Relaxed crystal structures

NiCrRhO4 (Imma), relaxed in r2SCAN+U:
{"group": "Imma", "cell": {"a": 6.215, "b": 5.882, "c": 8.082}, "sites": [["Cr", "4a", 0, 0, 0], ["Rh", "4d", 0.25, 0.25, 0.75], ["Ni", "4e", 0, 0.25, 0.3919], ["O", "8h", 0, 0.9787, 0.2465], ["O", "8i", 0.2139, 0.25, 1.0024]]}

ZnCrRhO4 (Imma), relaxed in r2SCAN+U:
{"group": "Imma", "cell": {"a": 6.036, "b": 5.887, "c": 8.395}, "sites": [["Cr", "4a", 0, 0, 0], ["Rh", "4d", 0.25, 0.25, 0.75], ["Zn", "4e", 0, 0.25, 0.3799], ["O", "8h", 0, 0.9833, 0.237], ["O", "8i", 0.2246, 0.25, 0.9944]]}

Li3Mg2Ni2RuO8 (Fmm2), relaxed in r2SCAN+U:
{"group": "Fmm2", "cell": {"a": 5.89, "b": 8.332, "c": 11.821}, "sites": [["Ru", "4a", 0, 0, 0], ["Li", "4a", 0, 0, 0.5022], ["Li", "4a", 0, 0, 0.2477], ["Li", "4a", 0, 0, 0.7446], ["Ni", "8b", 0.25, 0.25, 0.1313], ["Mg", "8b", 0.25, 0.25, 0.8664], ["O", "8c", 0, 0.2371, -0.0013], ["O", "8c", 0, 0.2492, 0.2498], ["O", "8d", 0.2372, 0, 0.1169], ["O", "8d", 0.2371, 0, 0.8847]]}

Li3MgNi3RuO8 (Cmm2), relaxed in r2SCAN+U:
{"group": "Cmm2", "cell": {"a": 5.87, "b": 8.303, "c": 5.895}, "sites": [["Ru", "2a", 0, 0, 0], ["Li", "2b", 0, 0.5, 0.0077], ["Ni", "4c", 0.25, 0.25, 0.2658], ["Ni", "2a", 0, 0, 0.5139], ["Mg", "2b", 0, 0.5, 0.5209], ["Li", "4c", 0.25, 0.25, 0.7508], ["O", "4e", 0, 0.2333, 0.0178], ["O", "4e", 0, 0.2525, 0.5038], ["O", "4d", 0.2402, 0, 0.2517], ["O", "4d", 0.2386, 0, 0.771]]}

Li3MgNi3OsO8 (P2), relaxed in r2SCAN+U:
{"group": "P2", "cell": {"a": 5.13, "b": 5.964, "c": 5.119, "beta": 109.79}, "sites": [["Os", "1a", 0, 0, 0], ["Li", "1d", 0.5, 0.0014, 0.5], ["Ni", "1c", 0.5, 0.2626, 0], ["Ni", "1b", 0, 0.2659, 0.5], ["Ni", "1a", 0, 0.5056, 0], ["Li", "1d", 0.5, 0.5034, 0.5], ["Mg", "1c", 0.5, 0.7399, 0], ["Li", "1b", 0, 0.7316, 0.5], ["O", "2e", 0.2398, 0.0072, 0.7691], ["O", "2e", 0.2491, 0.4998, 0.7575], ["O", "2e", 0.2346, 0.2409, 0.2377], ["O", "2e", 0.2401, 0.7682, 0.2308]]}

Li3MgNi3RuO8 (P2), relaxed in r2SCAN+U:
{"group": "P2", "cell": {"a": 5.112, "b": 5.94, "c": 5.106, "beta": 109.78}, "sites": [["Ru", "1a", 0, 0, 0], ["Li", "1d", 0.5, 0.0029, 0.5], ["Ni", "1c", 0.5, 0.2617, 0], ["Ni", "1b", 0, 0.2645, 0.5], ["Ni", "1a", 0, 0.5059, 0], ["Li", "1d", 0.5, 0.5012, 0.5], ["Mg", "1c", 0.5, 0.742, 0], ["Li", "1b", 0, 0.7346, 0.5], ["O", "2e", 0.2389, 0.0078, 0.7696], ["O", "2e", 0.2488, 0.5003, 0.7581], ["O", "2e", 0.2348, 0.2416, 0.238], ["O", "2e", 0.2392, 0.7694, 0.2306]]}

Li3MgNi3RuO8 (P2), relaxed in HSE06:
{"group": "P2", "cell": {"a": 5.106, "b": 5.931, "c": 5.104, "beta": 109.71}, "sites": [["Ru", "1a", 0, 0, 0], ["Li", "1d", 0.5, 0.0027, 0.5], ["Ni", "1c", 0.5, 0.2614, 0], ["Ni", "1b", 0, 0.2645, 0.5], ["Ni", "1a", 0, 0.5059, 0], ["Li", "1d", 0.5, 0.4989, 0.5], ["Mg", "1c", 0.5, 0.741, 0], ["Li", "1b", 0, 0.7325, 0.5], ["O", "2e", 0.2369, 0.0077, 0.7716], ["O", "2e", 0.2494, 0.4995, 0.7577], ["O", "2e", 0.2327, 0.2398, 0.2362], ["O", "2e", 0.2371, 0.7718, 0.2282]]}
